Relaxed crystal structures

Cu9Ta16O48 (Fmmm), relaxed in r2SCAN:
{"group": "Fmmm", "cell": {"a": 15.035, "b": 15.06, "c": 15.076}, "sites": [["Cu", "4a", 0, 0, 0], ["Cu", "8d", 0.25, 0, 0.25], ["Cu", "8f", 0.25, 0.25, 0.25], ["Cu", "8g", 0.2486, 0, 0], ["Cu", "8h", 0, 0.2504, 0], ["Ta", "32p", 0.122, 0.1233, 0.3755], ["Ta", "32p", 0.1239, 0.127, 0.1261], ["O", "16m", 0, 0.1461, 0.1521], ["O", "16m", 0, 0.1476, 0.347], ["O", "16n", 0.0944, 0, 0.0933], ["O", "16n", 0.0998, 0, 0.3979], ["O", "16o", 0.0971, 0.1598, 0], ["O", "16o", 0.0974, 0.3413, 0], ["O", "32p", 0.1558, 0.0929, 0.2494], ["O", "32p", 0.1585, 0.2498, 0.3452], ["O", "32p", 0.2494, 0.0951, 0.0908]]}

Cu3Ta7O19 (P63/m), relaxed in r2SCAN:
{"group": "P6_3/m", "cell": {"a": 6.229, "c": 20.213}, "sites": [["Cu", "6g", 0.5, 0, 0], ["Ta", "2b", 0, 0, 0], ["Ta", "12i", 0.0295, 0.3354, 0.1566], ["O", "4e", 0, 0, 0.1623], ["O", "4f", "1/3", "2/3", 0.1376], ["O", "6h", 0.0749, 0.362, 0.25], ["O", "12i", 0.029, 0.2773, 0.0563], ["O", "12i", 0.0855, 0.4196, 0.6543]]}
